Relaxed structures from a DFT study of an O vacancy near the interface of amorphous HfO2 on amorphous InGaZn4O7

They can include metastable forms and reference structures, such as a clean host or a free molecule. Learned potentials proposed many of the starting structures, and made any amorphous part.

A periodic cell (Ga22Hf80In22O313Zn88), relaxed in HSE06:
525
Lattice="11 11 0 -11 11 0 0 0 26.5684" pbc="T T T"
O -6.606 8.621 0.108
O 4.417 8.61 0.06
O -0.048 7.118 0.548
O -0.065 18.11 0.533
O 2.958 6.484 0.624
O 2.948 17.486 0.639
In 1.469 2.52 0.85
In 1.473 13.519 0.846
O -4.221 8.972 0.896
O 6.795 8.974 0.866
O -1.283 9.5 0.883
O -1.277 20.495 0.87
Zn 0.156 10.795 1.04
Zn 0.165 21.789 1.047
Zn -3.659 7.102 1.102
Zn -3.659 18.102 1.079
O -4.834 5.545 1.314
Zn 2.872 8.391 1.341
O -4.831 16.546 1.297
Zn -8.14 8.384 1.396
O 1.875 9.981 1.445
Zn -5.108 12.801 1.416
Zn 5.898 12.795 1.407
O 1.306 4.487 1.467
O -9.135 9.975 1.502
In 7.997 10.518 1.537
O -5.842 10.984 1.503
O 5.162 10.979 1.471
O 1.296 15.482 1.462
In -3.015 10.516 1.555
Zn 4.411 6.014 1.927
Zn 4.412 17.025 1.946
O -0.132 1.59 2.016
O -0.134 12.589 2.016
Zn 3.327 11.076 2.147
Zn -0.824 7.921 2.186
Zn -7.678 11.078 2.171
Zn -0.831 18.917 2.173
O -3.188 12.436 2.279
O 7.821 12.436 2.263
Zn 5.56 9.186 2.439
Zn -5.454 9.17 2.473
O -8.378 12.879 2.48
O 2.623 12.873 2.474
O -5.621 14.246 2.576
O 5.395 14.221 2.592
O -2.112 4.121 2.691
Zn -4.093 4.367 2.703
O -2.115 15.117 2.691
Zn -4.094 15.374 2.697
Ga -1.699 2.361 2.756
O -2.567 7.24 2.782
O -6.755 7.828 2.835
O 4.26 7.842 2.787
Ga -1.701 13.358 2.761
O -2.574 18.235 2.767
Zn 1.48 5.189 3.218
Zn 1.475 16.182 3.211
O 7.058 9.963 3.548
O 3.46 5.472 3.618
O -3.944 9.958 3.564
O 3.456 16.448 3.615
Zn 0.985 1.858 3.724
O 0.114 6.505 3.674
Zn 0.984 12.856 3.72
In -7.267 14.229 3.74
In 3.733 14.22 3.736
O 0.11 17.506 3.659
O -0.719 9.165 3.928
O -0.738 20.165 3.918
O -7.014 10.579 4.018
O 3.989 10.571 3.994
In -1.967 5.699 4.129
In -1.965 16.7 4.122
O 1.732 3.547 4.438
Zn -2.786 8.657 4.405
Zn 8.204 8.651 4.385
Zn -5.215 11.222 4.397
Zn 5.782 11.221 4.393
O 1.728 14.542 4.433
O -1.041 1.876 4.492
Ga 3.711 7.151 4.477
O -1.04 12.874 4.496
Ga 3.668 18.105 4.533
O -3.925 4.878 4.624
O 2.216 8.344 4.62
O -3.926 15.885 4.62
O 2.198 19.344 4.606
Zn -0.859 10.937 4.726
Zn 10.133 10.938 4.718
Ga 0.42 7.941 4.79
Ga 0.404 18.945 4.777
O -5.988 13.086 5.039
O 5 13.079 5.046
O -9.723 11.308 5.101
O 1.287 11.315 5.103
Ga -8.263 10.035 5.181
Ga 2.748 10.047 5.179
Zn -4.643 14.377 5.505
Zn 6.348 14.371 5.505
O -2.736 7.19 5.669
O -5.95 7.408 5.69
O 5.062 7.423 5.67
O -2.73 18.193 5.66
Zn 1.006 4.657 5.938
O -0.99 4.946 5.865
Zn 1.027 15.673 5.927
O -0.975 15.954 5.857
Zn -1.451 3.047 6.096
Zn -4.488 6.149 6.083
O -2.093 10.44 6.126
O 8.911 10.447 6.128
Zn -1.443 14.055 6.095
Zn -4.486 17.153 6.083
O 2.261 6.022 6.435
O -4.984 10.861 6.383
O 6.025 10.866 6.375
O 2.318 17.054 6.357
O 0.048 7.933 6.579
O 0.061 18.933 6.574
Ga 1.186 1.335 6.664
Ga 1.19 12.346 6.664
O -3.238 13.431 6.744
O 7.758 13.431 6.747
Zn -5.645 8.993 6.771
Zn 5.357 9.003 6.767
Zn -6.331 12.312 6.771
Zn 4.665 12.3 6.779
O 0.435 2.964 6.937
O -7.685 9.533 6.889
O 3.354 9.591 6.882
O 0.444 13.98 6.931
O -5.645 15.532 6.905
O 5.359 15.529 6.905
Ga -3.317 11.521 6.953
Ga 7.685 11.523 6.956
In -1.552 6.562 7.325
In -1.546 17.565 7.318
Zn -0.829 9.566 7.372
O -8.146 12.142 7.419
O 2.848 12.169 7.438
Zn -0.827 20.564 7.363
Zn 3.684 5.272 7.511
Zn 3.695 16.29 7.505
Zn 1.954 18.606 7.594
O 0.152 0.258 7.738
Zn 1.886 7.54 7.657
O 0.148 11.267 7.733
O -3.366 5.531 8.007
O -3.369 16.534 7.994
O -4.657 8.349 8.37
O 6.338 8.346 8.366
In -4.422 14.669 8.435
In 6.579 14.669 8.436
Ga -8.335 10.449 8.478
Ga 2.669 10.449 8.475
O -5.75 13.027 8.504
O 5.25 13.026 8.508
Zn 0.648 3.891 8.728
O -0.308 5.589 8.738
Zn 0.647 14.892 8.726
O -0.328 16.574 8.734
O -1.605 8.392 8.763
O -3.295 11.265 8.76
O 7.7 11.264 8.763
O -1.613 19.389 8.751
O 2.609 4.128 8.943
O 3.501 6.88 8.902
O 1.483 9.056 8.85
O 2.61 15.141 8.931
O 3.509 17.886 8.879
O 1.484 20.058 8.857
Zn -7.672 13.341 9.223
Zn 3.324 13.348 9.22
Ga 0.26 0.917 9.461
Zn -6.365 8.355 9.486
Zn 4.629 8.352 9.477
Ga 0.263 11.916 9.46
In -4.258 6.466 9.625
O 4.199 10.247 9.613
O -6.801 10.252 9.606
Zn -5.253 11.537 9.619
Zn 5.74 11.541 9.629
In -4.258 17.462 9.618
O -0.3 2.586 9.82
In -3.292 9.346 9.812
In 7.7 9.346 9.806
O -8.942 11.76 9.844
O -0.292 13.586 9.822
O 2.056 11.746 9.852
O -5.632 15.895 10.046
O 5.365 15.899 10.048
In -0.055 8.94 10.302
In -0.067 19.934 10.283
O -0.868 10.87 10.401
O 10.129 10.865 10.395
Zn -2.739 12.356 10.443
Zn 8.255 12.356 10.444
O -3.624 14.125 10.409
O 7.371 14.125 10.41
In 3.321 5.495 10.48
Ga -0.72 5.929 10.471
In 3.318 16.506 10.47
Ga -0.728 16.922 10.467
O -2.565 6.124 10.887
O -4.927 7.996 10.871
O 6.066 7.987 10.864
O -2.573 17.119 10.887
O 0.519 7.131 11.091
O -4.089 10.987 11.097
O 6.904 10.982 11.103
O -6.911 13.085 11.051
O 4.081 13.084 11.051
O 0.507 18.13 11.078
Zn -5.418 14.345 11.377
Zn 5.574 14.348 11.374
O -2.062 8.871 11.496
In -7.662 10.984 11.542
In 3.338 10.973 11.546
O -2.074 19.866 11.489
Zn -2.572 4.273 11.637
Zn -2.576 15.271 11.646
O -0.574 4.561 11.716
O -0.577 15.557 11.717
Zn -0.23 2.633 11.778
Zn -0.232 13.629 11.779
O -9.394 9.815 11.942
O 1.607 9.8 11.955
O 2.303 4.605 12.095
O 3.72 6.901 12.103
O 2.308 15.606 12.092
O 3.713 17.931 12.058
Zn 2.062 7.951 12.198
Zn 9.424 10.617 12.242
Zn 2.053 18.962 12.164
Zn -1.57 10.62 12.252
O -1.917 12.602 12.303
O 9.084 12.6 12.297
Zn -8.239 13.677 12.409
Zn 2.751 13.67 12.405
Zn -2.691 7.392 12.557
Ga 5.179 7.944 12.572
Ga -5.833 7.956 12.582
O -6.28 9.747 12.592
O 4.715 9.725 12.604
Zn -2.696 18.388 12.555
Zn -4.623 10.793 12.948
O 1.03 1.839 12.971
Zn 6.37 10.784 12.955
O 1.025 12.834 12.976
Zn 0.55 5.463 13.087
Zn 0.548 16.457 13.082
O -5.854 15.018 13.176
O 5.145 15.012 13.178
O -4.453 7.034 13.425
O 6.546 7.038 13.437
O -7.27 11.948 13.464
O 3.73 11.93 13.466
O -2.82 4.103 13.56
Zn 3.482 5.126 13.635
O -2.823 15.108 13.571
Zn 3.478 16.094 13.642
Zn -9.95 10.863 13.693
Zn 1.058 10.856 13.71
O 1.406 7.121 13.81
O -4.456 12.625 13.789
O 6.543 12.62 13.789
O 1.397 18.125 13.776
O -1.437 6.663 13.89
O -0.791 9.974 13.89
Ga -2.728 13.279 13.873
Ga 8.27 13.275 13.865
O -1.446 17.658 13.887
O -0.796 20.972 13.878
Zn -4.509 5.091 13.977
Zn -4.516 16.094 13.992
O -3.826 9.599 14.287
O 7.165 9.599 14.306
Zn -0.253 19.122 14.338
O 2.959 3.208 14.413
Zn -0.242 8.124 14.356
O 2.952 14.19 14.408
O -0.075 4.266 14.64
Zn -6.925 10.269 14.61
Zn 4.079 10.258 14.628
O -0.077 15.27 14.646
O -6.481 8.205 14.719
Hf -6.189 13.247 14.685
Hf 4.808 13.232 14.687
O 4.523 8.216 14.78
O -8.812 9.726 14.898
O 2.191 9.72 14.926
Hf 1.135 2.692 14.978
Hf 1.126 13.688 14.985
O -1.691 12.541 15.196
O 9.305 12.532 15.187
Hf -1.722 5.26 15.353
Hf -2.255 10.336 15.382
Hf 8.752 10.332 15.382
Hf -1.728 16.261 15.358
O 3.101 16.756 15.448
Hf 2.581 18.715 15.42
O 3.12 5.762 15.458
Hf 2.589 7.717 15.474
Hf -4.488 7.852 15.527
O -3.732 5.899 15.613
Hf 6.513 7.862 15.553
O -10.02 11.859 15.592
O 0.978 11.855 15.6
O -3.743 16.906 15.628
O -6.232 11.701 16.024
O 4.78 11.688 16.029
O -5.887 14.782 16.048
O 5.095 14.769 16.044
O -2.528 8.353 16.113
O -2.511 19.349 16.107
O -2.812 3.765 16.233
O 0.647 7.953 16.184
O -2.815 14.772 16.248
O 0.651 18.93 16.157
O -3.471 11.477 16.544
O -0.756 10.001 16.63
O 7.543 11.462 16.555
O -0.733 20.995 16.614
O 1.817 3.313 16.803
O 1.818 14.313 16.806
Hf -9.682 10.281 16.865
Hf 1.303 10.279 16.883
O -5.611 6.576 17.014
O -5.128 9.11 17.004
Hf 3.377 4.62 17.13
O -1.184 6.031 17.131
O 5.407 6.576 17.086
O 5.902 9.093 17.06
Hf 3.378 15.624 17.127
O -1.197 17.027 17.144
O -8.093 8.767 17.189
O 2.893 8.77 17.247
Hf -2.281 13.076 17.241
Hf 8.725 13.075 17.228
Hf -4.408 4.718 17.375
Hf -4.413 15.729 17.391
Hf -0.912 8.041 17.473
Hf -0.889 19.037 17.464
Hf -5.155 11.075 17.665
Hf 5.855 11.068 17.679
O -0.76 3.511 18.058
O -9.056 11.705 18.075
O 1.937 11.705 18.086
O -0.759 14.514 18.067
Hf -6.521 7.928 18.185
Hf 4.48 7.922 18.237
O -0.848 1.032 18.288
O 2.971 6.219 18.313
O -0.85 12.039 18.295
O 7.24 13.868 18.334
O 2.979 17.224 18.314
O -3.753 13.891 18.352
Hf 0.901 2.305 18.505
Hf 0.901 13.308 18.513
O -6.123 15.253 18.499
O 4.881 15.263 18.498
O 0.338 20.393 18.639
O -3.323 5.812 18.741
O 0.303 9.406 18.658
O -3.33 16.863 18.782
O -2.265 8.673 18.918
O -2.246 19.683 18.896
O -6.261 9.877 18.967
O 4.728 9.881 18.975
O -3.498 11.313 18.999
O 7.499 11.302 19.011
O 2.315 3.796 19.194
Hf -1.452 5.097 19.184
O -5.914 12.483 19.207
O 5.086 12.483 19.215
O 2.321 14.799 19.199
Hf -1.445 16.097 19.196
O 0.293 6.864 19.33
O 0.305 17.86 19.328
Hf -1.641 10.609 19.569
Hf 9.361 10.611 19.565
O -5.366 7.423 19.835
Hf 1.844 5.677 20.068
Hf -6.827 14.221 20.086
Hf 4.181 14.22 20.085
Hf 1.853 16.675 20.073
Hf -3.327 18.652 20.227
Hf -3.342 7.685 20.294
Hf -3.799 12.988 20.328
Hf 7.204 12.989 20.32
O -2.353 3.631 20.378
Hf 1.056 8.765 20.372
O -2.353 14.64 20.39
Hf 1.071 19.762 20.365
O 0.632 1.995 20.511
O 0.63 12.996 20.517
O 2.742 7.567 20.61
O -8.602 10.301 20.566
O 2.389 10.301 20.573
Hf -6.646 10.965 20.553
Hf 4.347 10.964 20.562
O 2.758 18.564 20.614
O -0.058 4.668 20.718
O -0.049 15.669 20.718
O -2.018 12.125 20.845
O 8.985 12.123 20.844
O -2.018 6.397 20.921
O -2.002 17.401 20.92
O -0.117 21.339 21.041
O -0.129 10.34 21.057
O -5.118 14.412 21.103
O 5.887 14.411 21.104
O 3.545 4.972 21.176
O -7.673 12.656 21.18
O 3.325 12.658 21.181
O 3.557 15.979 21.186
O -2.653 9.514 21.286
O 8.364 9.513 21.278
O -4.843 11.509 21.423
O 6.159 11.505 21.419
Hf -0.983 2.734 21.56
Hf 4.688 7.404 21.636
Hf -0.985 13.733 21.565
Hf -6.312 7.386 21.669
Hf -9.422 11.707 21.832
Hf 1.574 11.708 21.839
O -6.287 9.44 21.891
O 4.705 9.437 21.903
O 6.694 7.963 22.042
O -0.059 7.987 22.064
O -0.043 18.987 22.057
O -4.29 7.979 22.156
O 1.385 5.942 22.302
O 1.398 16.943 22.306
Hf -0.782 5.885 22.45
Hf -0.776 16.89 22.451
O -5.268 5.886 22.643
O 5.727 5.898 22.618
Hf -4.405 10.033 22.71
Hf 6.636 10.008 22.651
O -3.175 13.528 22.656
O 7.835 13.529 22.652
Hf -1.12 9.864 22.849
Hf -1.109 20.861 22.83
O -0.158 1.154 22.935
O -0.164 12.157 22.941
O 1.732 3.266 22.975
O -9.377 9.727 23.004
O 1.619 9.726 23.008
O 1.726 14.26 22.968
Hf -4.47 15.078 22.953
Hf 6.532 15.071 22.962
Hf 2.95 4.695 23.125
Hf 2.945 15.683 23.135
O -0.707 3.941 23.186
O -0.708 14.944 23.187
O 3.538 7.242 23.323
O -2.732 5.491 23.425
O -2.737 16.487 23.402
O 3.556 18.284 23.354
Hf 1.519 7.71 23.455
O 8.283 10.879 23.539
Hf 1.527 18.711 23.459
O -2.722 10.887 23.553
O -6.386 14.495 23.626
O 4.612 14.49 23.625
O -2.175 8.277 23.793
O -8.645 11.997 23.776
O 2.351 11.997 23.781
O -2.179 19.267 23.756
Hf -3.891 7.076 24.094
Hf -3.891 18.073 24.059
O -5.277 11.596 24.225
O 5.726 11.616 24.231
O 6.078 8.893 24.434
Hf 0.537 2.468 24.485
O -0.048 6.723 24.474
O -4.947 8.892 24.491
Hf 0.536 13.468 24.488
O -0.052 17.722 24.464
Hf -3.254 12.511 24.635
Hf 7.751 12.504 24.619
O -0.22 9.666 24.741
O -0.225 20.658 24.726
Hf -6.948 12.891 24.843
Hf 4.059 12.888 24.845
Zn -1.867 4.134 24.881
O 2.447 5.669 24.854
O -3.821 14.583 24.947
Zn -1.867 15.138 24.878
O 2.448 16.687 24.85
Hf -9.164 10.437 24.991
Hf 1.839 10.435 24.997
O 7.173 14.575 24.95
O -1.464 2.104 25.085
O -1.467 13.103 25.091
O 5.6 6.115 25.22
O -5.407 6.124 25.251
O 2.154 8.411 25.263
O 2.143 19.418 25.274
Hf 3.905 7.146 25.427
Hf -7.096 7.166 25.454
O 2.392 2.896 25.601
Hf -1.154 8.096 25.642
O 2.39 13.909 25.593
Hf -1.161 19.092 25.625
O -0.017 4.106 25.735
O -7.339 11.028 25.741
O 3.669 11.023 25.733
O -0.02 15.111 25.729
O -2.81 6.992 25.906
O -2.82 17.987 25.874
O 0.811 0.879 26.042
Hf -5.442 10.191 26.045
Hf 5.573 10.188 26.007
O 0.813 11.888 26.042
Zn -5.089 15.403 26.24
Zn 5.905 15.405 26.25
O -3.718 11.387 26.299
O 7.293 11.383 26.283
Hf 1.085 5.64 26.395
O -5.886 13.604 26.359
O 5.098 13.614 26.37
Hf 1.085 16.64 26.393
